Relaxed structures: Pd3Sn with Ag on 5 of 15 Pd sites and Sb on 2 of 5 Sn sites

The cell and atoms relaxed within their starting symmetry. The learned potential PET-MAD chose the sites of any additives.

The crystal (Ag5Pd10Sb2Sn3), relaxed in r2SCAN:
{"group": "P-1", "cell": {"a": 5.616, "b": 7.245, "c": 9.155, "alpha": 71.89, "beta": 89.32, "gamma": 74.67}, "sites": [["Ag", "1c", 0, 0.5, 0], ["Ag", "2i", 0.2068, 0.9001, 0.4014], ["Ag", "2i", 0.4006, 0.3024, 0.7992], ["Pd", "1e", 0.5, 0.5, 0], ["Pd", "1h", 0.5, 0.5, 0.5], ["Pd", "2i", 0.0984, 0.6994, 0.2033], ["Pd", "2i", 0.1013, 0.7007, 0.6978], ["Pd", "2i", 0.2935, 0.1014, 0.602], ["Pd", "2i", 0.2988, 0.1012, 0.1012], ["Sb", "2i", 0.2042, 0.8963, 0.9001], ["Sn", "1g", 0, 0.5, 0.5], ["Sn", "2i", 0.3966, 0.3001, 0.302]]}
